Relaxed surfaces of NiMgSi2O6 (C2/c)

Miller indices refer to the conventional cell with roughly a = 10.0 Å, b = 8.8 Å, c = 5.3 Å, beta = 112.3°. A slab's termination, or an adsorbate's site, needn't be the most stable one. Unless it was free, the lattice is the bulk crystal's, which may come from another functional.

A (110) slab (8 Mg, 8 Ni, 48 O and 16 Si atoms), relaxed in r2SCAN+U:
80
Lattice="5.3082 0 0 -1.4801 12.718 0 0 0 26.6998" pbc="T T F"
O -0.043 5.247 7.307
O 1.871 11.606 7.308
Ni 4.077 0.529 7.766
O 4.95 2.365 7.771
Ni 0.683 6.888 7.764
O 1.557 8.724 7.77
Si -0.177 3.937 8.217
Si 1.737 10.295 8.217
O 2.396 6.176 8.444
O -0.997 12.533 8.444
Mg 1.187 1.609 8.835
Mg 3.103 7.968 8.835
O 1.339 3.745 8.951
O 3.252 10.103 8.953
O 2.94 0.89 9.323
O -0.453 7.25 9.323
O 3.976 4.212 9.39
Si 2.455 4.899 9.405
O 0.582 10.569 9.39
Si -0.939 11.256 9.405
Si 2.962 1.093 10.909
Si -0.432 7.452 10.909
O 1.47 1.816 11.026
O 2.306 5.18 10.974
O 3.384 8.175 11.027
O -1.087 11.539 10.974
O 4.156 2.15 11.312
O 0.761 8.509 11.314
Mg 4.02 4.407 11.671
Mg 0.627 10.767 11.672
O -0.382 6.2 11.933
O 1.534 12.559 11.933
Si 0.297 2.12 12.127
Si 2.211 8.48 12.128
O 0.359 3.631 12.618
O 2.275 9.991 12.618
Ni 1.339 5.392 12.734
Ni 3.255 11.751 12.734
O 0.295 0.926 13.211
O 2.209 7.285 13.213
O 3.092 4.621 13.493
O -0.301 10.979 13.493
Ni 2.048 0.154 13.972
Ni 3.96 6.513 13.972
O 3.028 1.915 14.085
O -0.368 8.274 14.086
Si 3.089 3.426 14.577
Si -0.304 9.784 14.577
O 0.374 5.705 14.77
O 2.289 12.064 14.771
Mg 4.676 1.14 15.033
Mg 1.28 7.499 15.033
O 4.538 3.398 15.393
O 1.146 9.755 15.391
O 1.081 0.367 15.73
O 1.914 3.727 15.677
O 2.993 6.725 15.731
O 3.831 10.089 15.679
Si 0.423 4.454 15.795
Si 2.339 10.812 15.795
Si 0.932 0.648 17.3
O 4.718 1.335 17.313
Si 2.845 7.007 17.3
O 1.324 7.694 17.315
O 0.446 4.658 17.381
O 2.36 11.015 17.381
O 2.048 1.802 17.753
O 3.962 8.161 17.753
Mg 2.198 3.938 17.87
Mg -1.196 10.297 17.87
O 2.904 5.729 18.261
O -0.49 12.089 18.26
Si 3.563 1.61 18.487
Si 0.169 7.968 18.488
O 3.745 3.181 18.933
Ni 4.618 5.017 18.94
O 0.35 9.54 18.933
Ni 1.225 11.376 18.939
O 3.431 0.298 19.396
O 0.035 6.658 19.398

A (110) slab with H2O added as an adsorbate (2 H, 8 Mg, 8 Ni, 49 O and 16 Si atoms), relaxed in r2SCAN+U with the first 20 atoms held:
83
Lattice="5.3082 0 0 -1.4801 12.718 0 0 0 26.6998" pbc="T T F"
O -0.151 5.212 5.879
O 1.764 11.571 5.88
O 4.934 2.395 6.426
O 1.54 8.754 6.428
Ni 4.016 0.518 6.467
Ni 0.622 6.876 6.467
Si -0.258 3.962 6.844
Si 1.657 10.321 6.845
O 2.235 6.278 7.363
O -1.16 12.638 7.364
Mg 1.119 1.692 7.619
Mg 3.033 8.051 7.619
O 1.235 3.81 7.675
O 3.15 10.168 7.675
O 2.921 0.924 8.039
O 3.891 4.238 8.026
O -0.473 7.281 8.038
O 0.498 10.599 8.028
Si 2.381 4.905 8.173
Si -1.013 11.264 8.174
Si 2.965 1.101 9.629
Si -0.427 7.463 9.627
O 1.48 1.836 9.772
O 2.299 5.092 9.761
O 3.401 8.209 9.773
O -1.096 11.446 9.764
O 4.17 2.152 10.023
O 0.78 8.514 10.024
Mg 4.02 4.403 10.434
Mg 0.626 10.764 10.435
O -0.377 6.206 10.647
O 1.538 12.561 10.649
Si 0.295 2.12 10.867
Si 2.214 8.483 10.868
O 0.343 3.623 11.382
O 2.255 9.983 11.399
Ni 1.335 5.377 11.491
Ni 3.246 11.744 11.488
O 0.287 0.913 11.936
O 2.213 7.276 11.935
O 3.097 4.637 12.267
O -0.302 10.999 12.273
Ni 2.043 0.18 12.723
Ni 3.969 6.52 12.703
O 3.035 1.929 12.803
O -0.352 8.286 12.815
Si 3.078 3.43 13.342
Si -0.308 9.788 13.335
O 0.378 5.703 13.507
O 2.275 12.071 13.559
Mg 1.29 7.495 13.748
Mg 4.665 1.167 13.76
O 4.531 3.388 14.153
O 1.123 9.755 14.185
O 1.886 3.695 14.419
O 3.813 10.067 14.436
O 1.074 0.485 14.458
Si 0.427 4.447 14.538
O 3.007 6.808 14.452
Si 2.328 10.811 14.572
Si 0.958 0.665 16.043
Si 2.944 6.996 16.038
O 0.424 4.718 16.109
O 4.738 1.307 16.171
O 1.458 7.709 16.209
O 2.368 10.985 16.166
O 4.11 8.079 16.534
O 2.068 1.771 16.594
Mg -1.132 10.225 16.569
O -0.361 12.004 16.848
Mg 2.091 3.924 16.892
O 3.052 5.654 16.898
Si 3.589 1.59 17.357
Si 0.286 7.98 17.357
Ni 4.657 4.95 17.72
Ni 1.266 11.408 17.722
O 3.733 3.133 17.831
O 0.357 9.542 17.79
O 3.503 0.344 18.335
O 0.209 6.741 18.362
O 1.172 4.536 18.734
H 1.078 5.573 18.776
H 1.225 4.143 19.608

A (110) slab with H2O added as an adsorbate (2 H, 8 Mg, 8 Ni, 49 O and 16 Si atoms), relaxed in r2SCAN+U with the first 20 atoms held:
83
Lattice="5.3082 0 0 -1.4801 12.718 0 0 0 26.6998" pbc="T T F"
O -0.151 5.212 5.879
O 1.764 11.571 5.88
O 4.934 2.395 6.426
O 1.54 8.754 6.428
Ni 4.016 0.518 6.467
Ni 0.622 6.876 6.467
Si -0.258 3.962 6.844
Si 1.657 10.321 6.845
O 2.235 6.278 7.363
O -1.16 12.638 7.364
Mg 1.119 1.692 7.619
Mg 3.033 8.051 7.619
O 1.235 3.81 7.675
O 3.15 10.168 7.675
O 2.921 0.924 8.039
O 3.891 4.238 8.026
O -0.473 7.281 8.038
O 0.498 10.599 8.028
Si 2.381 4.905 8.173
Si -1.013 11.264 8.174
Si 2.966 1.099 9.63
Si -0.427 7.463 9.627
O 1.483 1.84 9.777
O 2.3 5.088 9.761
O 3.4 8.204 9.769
O -1.096 11.45 9.763
O 4.172 2.152 10.032
O 0.781 8.511 10.016
Mg 4.024 4.402 10.426
Mg 0.622 10.764 10.443
O -0.375 6.202 10.645
O 1.539 12.561 10.648
Si 0.299 2.12 10.874
Si 2.212 8.481 10.862
O 0.343 3.624 11.395
O 2.254 9.98 11.388
Ni 1.335 5.382 11.483
Ni 3.245 11.735 11.496
O 0.294 0.919 11.95
O 2.207 7.269 11.925
O 3.096 4.634 12.262
O -0.301 10.999 12.275
Ni 2.043 0.155 12.73
Ni 3.967 6.54 12.701
O 3.03 1.918 12.824
O -0.344 8.291 12.788
Si 3.086 3.425 13.326
Si -0.322 9.787 13.346
O 0.367 5.715 13.541
O 2.282 12.059 13.521
Mg 1.28 7.53 13.741
Mg 4.673 1.13 13.765
O 4.523 3.391 14.166
O 1.118 9.753 14.178
O 1.902 3.718 14.425
O 3 6.855 14.436
O 3.776 10.026 14.4
O 1.069 0.417 14.484
Si 0.413 4.454 14.552
Si 2.338 10.802 14.551
Si 2.903 7.02 16.021
Si 0.991 0.636 16.068
O 0.444 4.641 16.143
O 2.358 11.064 16.127
O 4.808 1.344 16.212
O 1.383 7.667 16.183
O 2.152 1.739 16.532
Mg 2.24 3.88 16.552
O 4.038 8.11 16.571
O 3.046 5.645 16.824
Mg 4.013 10.256 16.977
O -0.352 12.016 16.955
Si 3.64 1.646 17.366
Si 0.214 7.878 17.356
Ni 4.649 5.007 17.716
Ni 1.358 11.548 17.725
O 3.723 3.214 17.765
O 0.399 9.4 17.922
O 0.132 6.637 18.331
O 3.564 0.462 18.407
H 1.767 9.572 18.451
O 2.687 10.064 18.601
H 2.921 10.051 19.533

A (110) slab with H2O added as an adsorbate (2 H, 8 Mg, 8 Ni, 49 O and 16 Si atoms, net moment 2 μB), relaxed in r2SCAN+U with the first 20 atoms held:
83
Lattice="5.3082 0 0 -1.4801 12.718 0 0 0 26.6998" pbc="T T F"
O -0.151 5.212 5.879
O 1.764 11.571 5.88
O 4.934 2.395 6.426
O 1.54 8.754 6.428
Ni 4.016 0.518 6.467
Ni 0.622 6.876 6.467
Si -0.258 3.962 6.844
Si 1.657 10.321 6.845
O 2.235 6.278 7.363
O -1.16 12.638 7.364
Mg 1.119 1.692 7.619
Mg 3.033 8.051 7.619
O 1.235 3.81 7.675
O 3.15 10.168 7.675
O 2.921 0.924 8.039
O 3.891 4.238 8.026
O -0.473 7.281 8.038
O 0.498 10.599 8.028
Si 2.381 4.905 8.173
Si -1.013 11.264 8.174
Si 2.954 1.102 9.631
Si -0.421 7.467 9.623
O 1.465 1.831 9.775
O 2.298 5.085 9.763
O 3.416 8.232 9.763
O -1.098 11.448 9.765
O 4.151 2.156 10.041
O 0.792 8.516 10.009
Mg 0.62 10.772 10.447
Mg 4.007 4.402 10.461
O -0.383 6.207 10.638
O 1.532 12.569 10.66
Si 2.224 8.496 10.849
Si 0.283 2.119 10.875
O 0.333 3.619 11.397
O 2.251 9.989 11.398
Ni 1.329 5.377 11.483
Ni 3.244 11.745 11.493
O 0.278 0.914 11.948
O 2.232 7.283 11.907
O 3.08 4.64 12.297
O -0.302 11.004 12.29
Ni 2.034 0.187 12.749
Ni 3.97 6.535 12.686
O -0.345 8.294 12.768
O 3.047 1.951 12.901
Si -0.313 9.778 13.334
Si 3.064 3.467 13.413
O 0.405 5.743 13.412
O 2.255 12.041 13.575
Mg 1.326 7.521 13.686
Mg 4.645 1.14 13.781
O 1.117 9.709 14.201
O 4.493 3.514 14.263
O 3.804 10.023 14.437
O 1.023 0.431 14.454
O 1.825 3.71 14.452
Si 0.422 4.571 14.533
O 3.008 6.854 14.458
Si 2.322 10.778 14.586
Si 0.96 0.618 16.044
O 0.503 5.109 16.042
Si 3.131 6.878 16.06
O 4.778 1.328 16.236
O 2.37 10.944 16.175
O 2.133 1.677 16.509
O 1.794 7.717 16.532
O -0.908 7.869 16.498
Mg -1.128 10.175 16.565
O 3.203 5.417 16.723
O -0.369 11.957 16.836
Mg 2.04 3.837 16.86
Si 3.572 1.52 17.394
Ni 4.654 4.431 17.361
Si 0.476 8.015 17.443
Ni 1.255 11.372 17.742
O 0.349 9.584 17.775
O 3.573 3.026 17.985
O 0.789 3.915 18.328
O 3.506 0.268 18.353
H 0.711 6.164 18.728
O 0.411 7.082 18.752
H 0.572 3.263 18.999

A (110) slab with H2O added as an adsorbate (2 H, 8 Mg, 8 Ni, 49 O and 16 Si atoms, net moment 2 μB), relaxed in r2SCAN+U with the first 20 atoms held:
83
Lattice="5.3082 0 0 -1.4801 12.718 0 0 0 26.6998" pbc="T T F"
O -0.151 5.212 5.879
O 1.764 11.571 5.88
O 4.934 2.395 6.426
O 1.54 8.754 6.428
Ni 4.016 0.518 6.467
Ni 0.622 6.876 6.467
Si -0.258 3.962 6.844
Si 1.657 10.321 6.845
O 2.235 6.278 7.363
O -1.16 12.638 7.364
Mg 1.119 1.692 7.619
Mg 3.033 8.051 7.619
O 1.235 3.81 7.675
O 3.15 10.168 7.675
O 2.921 0.924 8.039
O 3.891 4.238 8.026
O -0.473 7.281 8.038
O 0.498 10.599 8.028
Si 2.381 4.905 8.173
Si -1.013 11.264 8.174
Si 2.966 1.093 9.629
Si -0.429 7.467 9.628
O 1.483 1.829 9.77
O 2.299 5.096 9.759
O 3.398 8.213 9.777
O -1.097 11.44 9.766
O 4.175 2.14 10.015
O 0.775 8.519 10.04
Mg 4.021 4.406 10.427
Mg 0.62 10.764 10.451
O -0.381 6.211 10.645
O 1.539 12.552 10.648
Si 0.296 2.115 10.859
Si 2.215 8.489 10.876
O 0.341 3.619 11.368
O 2.253 9.987 11.413
Ni 1.328 5.374 11.486
Ni 3.244 11.744 11.488
O 0.291 0.909 11.934
O 2.217 7.289 11.952
O 3.096 4.642 12.252
O -0.309 11 12.299
Ni 2.031 0.189 12.749
Ni 3.956 6.512 12.717
O 3.037 1.925 12.763
O -0.368 8.288 12.873
Si 3.068 3.424 13.317
O 0.374 5.689 13.432
Si -0.315 9.797 13.373
O 2.261 12.095 13.592
Mg 4.665 1.197 13.732
Mg 1.281 7.463 13.746
O 4.517 3.384 14.132
O 1.117 9.774 14.225
O 1.852 3.657 14.357
O 1.043 0.531 14.497
Si 0.422 4.454 14.5
O 2.972 6.745 14.508
O 3.806 10.098 14.474
Si 2.317 10.837 14.604
O 0.424 4.824 16.035
Si 0.936 0.732 16.081
Si 2.927 6.98 16.087
O 2.356 11.021 16.201
O 4.74 1.406 16.257
O 1.454 7.708 16.284
O 4.093 8.084 16.53
O 2.052 1.841 16.622
Mg -1.136 10.272 16.59
Mg 1.959 3.991 16.944
O -0.378 12.061 16.882
O 3.014 5.686 17.046
Si 3.561 1.692 17.401
Si 0.243 7.99 17.366
Ni 1.258 11.49 17.742
O 0.324 9.548 17.816
O 3.644 3.248 17.888
Ni 4.487 5.011 17.928
O 3.466 0.439 18.376
O 0.081 6.736 18.381
O 0.885 4.565 18.726
H 0.858 5.673 18.75
H 0.887 4.181 19.608

A (110) slab with H2O added as an adsorbate (2 H, 8 Mg, 8 Ni, 49 O and 16 Si atoms), relaxed in r2SCAN+U with the first 20 atoms held:
83
Lattice="5.3082 0 0 -1.4801 12.718 0 0 0 26.6998" pbc="T T F"
O -0.151 5.212 5.879
O 1.764 11.571 5.88
O 4.934 2.395 6.426
O 1.54 8.754 6.428
Ni 4.016 0.518 6.467
Ni 0.622 6.876 6.467
Si -0.258 3.962 6.844
Si 1.657 10.321 6.845
O 2.235 6.278 7.363
O -1.16 12.638 7.364
Mg 1.119 1.692 7.619
Mg 3.033 8.051 7.619
O 1.235 3.81 7.675
O 3.15 10.168 7.675
O 2.921 0.924 8.039
O 3.891 4.238 8.026
O -0.473 7.281 8.038
O 0.498 10.599 8.028
Si 2.381 4.905 8.173
Si -1.013 11.264 8.174
Si 2.963 1.103 9.629
Si -0.424 7.461 9.627
O 1.479 1.838 9.772
O 2.298 5.093 9.761
O 3.407 8.212 9.773
O -1.097 11.445 9.764
O 4.169 2.152 10.021
O 0.785 8.511 10.026
Mg 4.014 4.402 10.443
Mg 0.626 10.766 10.436
O -0.376 6.205 10.647
O 1.536 12.562 10.649
Si 0.292 2.121 10.867
Si 2.221 8.486 10.865
O 0.338 3.622 11.384
O 2.255 9.985 11.401
Ni 1.332 5.373 11.491
Ni 3.246 11.747 11.489
O 0.286 0.913 11.935
O 2.224 7.281 11.936
O 3.093 4.644 12.273
O -0.304 10.994 12.276
Ni 2.045 0.189 12.716
Ni 3.966 6.512 12.714
O 3.05 1.937 12.802
O -0.362 8.28 12.823
Si -0.315 9.783 13.336
Si 3.064 3.438 13.354
O 0.378 5.715 13.492
O 2.272 12.066 13.548
Mg 1.303 7.488 13.719
Mg 4.661 1.177 13.766
O 4.5 3.428 14.19
O 1.12 9.738 14.186
O 1.071 0.473 14.443
O 1.836 3.674 14.381
O 3.806 10.065 14.442
Si 0.42 4.472 14.548
O 2.994 6.791 14.494
Si 2.317 10.81 14.562
Si 0.942 0.684 16.024
O 4.714 1.314 16.123
O 0.443 4.829 16.102
Si 3.002 6.973 16.081
O 2.341 10.989 16.156
O 1.569 7.773 16.332
O 4.197 8.062 16.526
O 2.049 1.778 16.575
Mg -1.157 10.278 16.557
O -0.388 12.033 16.846
O 3.086 5.677 17.001
Mg 2.024 3.973 17.085
Si 3.569 1.597 17.319
Si 0.34 8.094 17.345
Ni 1.25 11.462 17.715
O 3.714 3.114 17.824
Ni 4.687 4.837 17.77
O 0.333 9.63 17.798
O 3.517 0.357 18.308
O 0.203 6.909 18.465
O 1.002 4.352 18.729
H 0.954 6.374 18.773
H 0.9 3.722 19.443

A (110) slab with NH3 added as an adsorbate (3 H, 8 Mg, 1 N, 8 Ni, 48 O and 16 Si atoms), relaxed in r2SCAN+U with the first 20 atoms held:
84
Lattice="5.3082 0 0 -1.4801 12.718 0 0 0 26.6998" pbc="T T F"
O -0.151 5.212 5.879
O 1.764 11.571 5.88
O 4.934 2.395 6.426
O 1.54 8.754 6.428
Ni 4.016 0.518 6.467
Ni 0.622 6.876 6.467
Si -0.258 3.962 6.844
Si 1.657 10.321 6.845
O 2.235 6.278 7.363
O -1.16 12.638 7.364
Mg 1.119 1.692 7.619
Mg 3.033 8.051 7.619
O 1.235 3.81 7.675
O 3.15 10.168 7.675
O 2.921 0.924 8.039
O 3.891 4.238 8.026
O -0.473 7.281 8.038
O 0.498 10.599 8.028
Si 2.381 4.905 8.173
Si -1.013 11.264 8.174
Si 2.97 1.105 9.626
Si -0.428 7.46 9.63
O 1.492 1.851 9.767
O 2.296 5.092 9.763
O 3.398 8.202 9.78
O -1.095 11.445 9.762
O 4.181 2.151 10.009
O 0.778 8.511 10.033
Mg 4.012 4.408 10.449
Mg 0.63 10.762 10.429
O -0.376 6.203 10.648
O 1.539 12.563 10.645
Si 0.302 2.128 10.854
Si 2.213 8.479 10.879
O 0.338 3.623 11.386
O 2.256 9.984 11.399
Ni 1.33 5.378 11.503
Ni 3.248 11.742 11.48
O 0.298 0.91 11.913
O 2.211 7.282 11.958
O 3.091 4.642 12.277
O -0.3 10.999 12.266
Ni 2.045 0.192 12.711
Ni 3.964 6.512 12.729
O 3.045 1.939 12.768
O -0.349 8.278 12.837
Si 3.054 3.431 13.349
Si -0.31 9.788 13.33
O 0.368 5.69 13.515
O 2.274 12.098 13.545
Mg 4.677 1.199 13.696
Mg 1.288 7.471 13.786
O 4.493 3.388 14.191
O 1.112 9.78 14.191
O 1.826 3.639 14.379
O 3.798 10.081 14.412
O 1.058 0.545 14.455
O 3 6.742 14.482
Si 0.412 4.44 14.561
Si 2.321 10.833 14.553
Si 0.988 0.677 16.044
O 0.435 4.745 16.127
Si 2.961 6.981 16.065
O 2.375 11.036 16.142
O 1.475 7.715 16.206
O 4.8 1.351 16.291
O 4.127 8.099 16.484
Mg -1.146 10.237 16.527
O 2.141 1.742 16.613
O -0.338 12.004 16.813
O 3.119 5.673 16.985
Mg 2.008 4.043 17.164
Si 0.293 8.023 17.346
Si 3.581 1.419 17.391
O 0.34 9.591 17.732
Ni 1.249 11.324 17.721
Ni -0.471 5.206 17.834
O 3.652 2.945 18.069
O 3.521 0.21 18.389
O 0.223 6.901 18.44
H 4.327 3.164 18.73
N 0.865 4.148 18.893
H 0.837 3.268 19.399
H 1.203 4.822 19.572

A (110) slab with NH3 added as an adsorbate (3 H, 8 Mg, 1 N, 8 Ni, 48 O and 16 Si atoms), relaxed in r2SCAN+U with the first 20 atoms held:
84
Lattice="5.3082 0 0 -1.4801 12.718 0 0 0 26.6998" pbc="T T F"
O -0.151 5.212 5.879
O 1.764 11.571 5.88
O 4.934 2.395 6.426
O 1.54 8.754 6.428
Ni 4.016 0.518 6.467
Ni 0.622 6.876 6.467
Si -0.258 3.962 6.844
Si 1.657 10.321 6.845
O 2.235 6.278 7.363
O -1.16 12.638 7.364
Mg 1.119 1.692 7.619
Mg 3.033 8.051 7.619
O 1.235 3.81 7.675
O 3.15 10.168 7.675
O 2.921 0.924 8.039
O 3.891 4.238 8.026
O -0.473 7.281 8.038
O 0.498 10.599 8.028
Si 2.381 4.905 8.173
Si -1.013 11.264 8.174
Si 2.966 1.101 9.629
Si -0.427 7.46 9.629
O 1.483 1.84 9.772
O 2.3 5.09 9.761
O 3.399 8.2 9.778
O -1.096 11.446 9.763
O 4.171 2.153 10.022
O 0.781 8.51 10.027
Mg 4.025 4.404 10.425
Mg 0.628 10.759 10.431
O -0.371 6.2 10.645
O 1.538 12.559 10.646
Si 0.296 2.119 10.866
Si 2.213 8.476 10.875
O 0.344 3.62 11.39
O 2.255 9.979 11.398
Ni 1.337 5.38 11.492
Ni 3.246 11.735 11.487
O 0.286 0.908 11.93
O 2.211 7.274 11.948
O 3.103 4.635 12.257
O -0.3 10.989 12.266
Ni 2.037 0.167 12.716
Ni 3.971 6.521 12.717
O 3.037 1.925 12.799
O -0.343 8.275 12.82
Si 3.094 3.428 13.323
Si -0.309 9.78 13.333
O 0.379 5.698 13.526
O 2.265 12.065 13.548
Mg 4.658 1.147 13.75
Mg 1.294 7.493 13.788
O 4.529 3.389 14.168
O 1.117 9.755 14.192
O 1.052 0.462 14.443
O 1.91 3.703 14.417
O 3.803 10.062 14.418
O 3.012 6.778 14.462
Si 0.428 4.447 14.556
Si 2.326 10.809 14.569
Si 0.973 0.648 16.032
O 0.484 4.663 16.135
Si 2.971 6.982 16.054
O 4.777 1.322 16.209
O 1.467 7.672 16.215
O 2.381 11.003 16.157
O 2.127 1.735 16.518
O 4.12 8.099 16.504
Mg 2.283 3.898 16.567
Mg -1.125 10.215 16.56
O -0.349 11.994 16.841
O 3.154 5.63 16.894
Si 3.596 1.575 17.371
Si 0.287 7.972 17.367
Ni 1.272 11.389 17.722
O 3.673 3.128 17.843
Ni -0.499 4.97 17.821
O 0.377 9.548 17.763
O 3.493 0.333 18.349
O 0.172 6.778 18.388
H 1.779 3.724 19.044
N 0.931 4.268 19.213
H 1.218 5.187 19.544
H 0.442 3.788 19.962

A (110) slab with NH3 added as an adsorbate (3 H, 8 Mg, 1 N, 8 Ni, 48 O and 16 Si atoms, net moment 2 μB), relaxed in r2SCAN+U with the first 20 atoms held:
84
Lattice="5.3082 0 0 -1.4801 12.718 0 0 0 26.6998" pbc="T T F"
O -0.151 5.212 5.879
O 1.764 11.571 5.88
O 4.934 2.395 6.426
O 1.54 8.754 6.428
Ni 4.016 0.518 6.467
Ni 0.622 6.876 6.467
Si -0.258 3.962 6.844
Si 1.657 10.321 6.845
O 2.235 6.278 7.363
O -1.16 12.638 7.364
Mg 1.119 1.692 7.619
Mg 3.033 8.051 7.619
O 1.235 3.81 7.675
O 3.15 10.168 7.675
O 2.921 0.924 8.039
O 3.891 4.238 8.026
O -0.473 7.281 8.038
O 0.498 10.599 8.028
Si 2.381 4.905 8.173
Si -1.013 11.264 8.174
Si 2.967 1.095 9.629
Si -0.427 7.465 9.628
O 1.484 1.833 9.769
O 2.299 5.095 9.759
O 3.399 8.207 9.78
O -1.096 11.441 9.765
O 4.175 2.144 10.015
O 0.779 8.516 10.035
Mg 4.03 4.41 10.416
Mg 0.623 10.759 10.444
O -0.373 6.207 10.644
O 1.539 12.554 10.647
Si 0.298 2.116 10.859
Si 2.215 8.483 10.879
O 0.344 3.618 11.374
O 2.254 9.983 11.409
Ni 1.332 5.379 11.49
Ni 3.246 11.737 11.487
O 0.29 0.906 11.928
O 2.212 7.282 11.954
O 3.108 4.64 12.245
O -0.303 10.993 12.285
Ni 2.032 0.175 12.737
Ni 3.958 6.519 12.729
O 3.037 1.922 12.769
O -0.359 8.283 12.858
Si 3.101 3.424 13.301
Si -0.312 9.792 13.361
O 0.376 5.685 13.473
O 2.258 12.085 13.577
Mg 4.664 1.171 13.732
Mg 1.278 7.473 13.774
O 4.544 3.371 14.132
O 1.115 9.769 14.22
O 1.917 3.692 14.387
O 3.804 10.092 14.449
O 1.041 0.503 14.476
Si 0.434 4.449 14.535
O 2.974 6.762 14.492
Si 2.321 10.829 14.596
Si 0.97 0.695 16.066
O 0.479 4.717 16.088
Si 2.942 6.991 16.081
O 2.373 11.021 16.188
O 4.792 1.389 16.282
O 1.439 7.658 16.284
O 2.129 1.785 16.546
Mg 2.24 3.949 16.537
O 4.088 8.121 16.495
Mg -1.124 10.24 16.582
O -0.351 12.029 16.866
O 3.14 5.655 16.953
Si 3.59 1.65 17.41
Si 0.223 7.954 17.386
Ni 1.267 11.432 17.744
O 0.344 9.53 17.805
O 3.631 3.22 17.876
Ni 4.531 5.024 18.067
O 3.471 0.4 18.384
O 0 6.75 18.402
H 1.126 3.66 19.118
N 0.465 4.387 19.38
H 0.98 5.23 19.627
H -0.035 4.046 20.195

A (110) slab with NH3 added as an adsorbate (3 H, 8 Mg, 1 N, 8 Ni, 48 O and 16 Si atoms), relaxed in r2SCAN+U with the first 20 atoms held:
84
Lattice="5.3082 0 0 -1.4801 12.718 0 0 0 26.6998" pbc="T T F"
O -0.151 5.212 5.879
O 1.764 11.571 5.88
O 4.934 2.395 6.426
O 1.54 8.754 6.428
Ni 4.016 0.518 6.467
Ni 0.622 6.876 6.467
Si -0.258 3.962 6.844
Si 1.657 10.321 6.845
O 2.235 6.278 7.363
O -1.16 12.638 7.364
Mg 1.119 1.692 7.619
Mg 3.033 8.051 7.619
O 1.235 3.81 7.675
O 3.15 10.168 7.675
O 2.921 0.924 8.039
O 3.891 4.238 8.026
O -0.473 7.281 8.038
O 0.498 10.599 8.028
Si 2.381 4.905 8.173
Si -1.013 11.264 8.174
Si 2.965 1.101 9.629
Si -0.427 7.46 9.629
O 1.482 1.839 9.772
O 2.3 5.091 9.761
O 3.399 8.2 9.778
O -1.096 11.445 9.763
O 4.17 2.153 10.022
O 0.78 8.51 10.028
Mg 4.025 4.404 10.425
Mg 0.627 10.758 10.431
O -0.371 6.2 10.645
O 1.537 12.559 10.647
Si 0.296 2.119 10.866
Si 2.213 8.477 10.875
O 0.344 3.62 11.389
O 2.255 9.979 11.397
Ni 1.337 5.38 11.492
Ni 3.245 11.736 11.487
O 0.285 0.908 11.93
O 2.211 7.274 11.948
O 3.104 4.635 12.257
O -0.3 10.988 12.266
Ni 2.037 0.168 12.716
Ni 3.971 6.521 12.717
O 3.036 1.926 12.799
O -0.344 8.275 12.821
Si 3.096 3.428 13.323
Si -0.309 9.78 13.333
O 0.38 5.698 13.526
O 2.266 12.065 13.547
Mg 4.658 1.147 13.75
Mg 1.295 7.493 13.789
O 4.532 3.388 14.166
O 1.118 9.754 14.191
O 1.053 0.464 14.442
O 1.913 3.706 14.419
O 3.804 10.063 14.419
O 3.011 6.775 14.462
Si 0.429 4.448 14.557
Si 2.326 10.809 14.569
Si 0.971 0.649 16.031
O 0.483 4.662 16.136
Si 2.973 6.981 16.054
O 4.773 1.319 16.205
O 1.471 7.675 16.215
O 2.38 11.002 16.157
O 2.122 1.737 16.52
O 4.124 8.097 16.5
Mg 2.282 3.898 16.567
Mg -1.126 10.214 16.56
O -0.35 11.993 16.838
O 3.153 5.63 16.896
Si 3.595 1.575 17.369
Si 0.289 7.973 17.366
Ni 1.27 11.389 17.721
O 3.674 3.127 17.841
Ni -0.499 4.971 17.823
O 0.376 9.549 17.764
O 3.492 0.333 18.347
O 0.174 6.779 18.388
H 1.769 3.73 19.052
N 0.919 4.27 19.222
H 1.202 5.188 19.559
H 0.427 3.782 19.962

A (110) slab (8 Mg, 8 Ni, 48 O and 16 Si atoms), relaxed in r2SCAN+U with the first 20 atoms held:
80
Lattice="5.3082 0 0 -1.4801 12.718 0 0 0 26.6998" pbc="T T F"
O -0.151 5.212 5.879
O 1.764 11.571 5.88
O 4.934 2.395 6.426
O 1.54 8.754 6.428
Ni 4.016 0.518 6.467
Ni 0.622 6.876 6.467
Si -0.258 3.962 6.844
Si 1.657 10.321 6.845
O 2.235 6.278 7.363
O -1.16 12.638 7.364
Mg 1.119 1.692 7.619
Mg 3.033 8.051 7.619
O 1.235 3.81 7.675
O 3.15 10.168 7.675
O 2.921 0.924 8.039
O 3.891 4.238 8.026
O -0.473 7.281 8.038
O 0.498 10.599 8.028
Si 2.381 4.905 8.173
Si -1.013 11.264 8.174
Si 2.967 1.103 9.629
Si -0.428 7.461 9.628
O 1.484 1.842 9.775
O 2.3 5.089 9.762
O 3.398 8.201 9.774
O -1.095 11.448 9.762
O 4.173 2.154 10.024
O 0.779 8.512 10.022
Mg 4.023 4.403 10.429
Mg 0.629 10.761 10.429
O -0.373 6.202 10.647
O 1.541 12.561 10.647
Si 0.298 2.12 10.87
Si 2.212 8.478 10.869
O 0.343 3.622 11.393
O 2.257 9.98 11.392
Ni 1.336 5.38 11.489
Ni 3.249 11.738 11.49
O 0.29 0.911 11.936
O 2.204 7.27 11.936
O 3.098 4.636 12.263
O -0.296 10.995 12.263
Ni 2.052 0.167 12.711
Ni 3.967 6.526 12.711
O 3.045 1.925 12.807
O -0.348 8.284 12.806
Si 3.091 3.428 13.33
Si -0.303 9.786 13.33
O 0.368 5.704 13.554
O 2.281 12.063 13.552
Mg 4.673 1.144 13.768
Mg 1.28 7.504 13.77
O 4.525 3.392 14.175
O 1.131 9.751 14.176
O 1.088 0.458 14.438
O 1.905 3.705 14.426
O 3.003 6.817 14.437
O 3.819 10.064 14.425
Si 0.422 4.444 14.572
Si 2.336 10.804 14.571
Si 1.008 0.642 16.026
Si 2.922 7 16.026
O 4.807 1.31 16.176
O 0.468 4.623 16.163
O 1.411 7.667 16.172
O 2.382 10.984 16.161
O 2.155 1.736 16.522
O 4.068 8.095 16.523
Mg 2.269 3.855 16.582
Mg -1.125 10.214 16.582
O 3.067 5.627 16.837
O -0.326 11.986 16.836
Si 3.646 1.585 17.356
Si 0.252 7.943 17.354
Ni 4.68 5.027 17.734
Ni 1.286 11.387 17.733
O 3.761 3.152 17.774
O 0.368 9.511 17.772
O 3.538 0.335 18.32
O 0.145 6.693 18.318
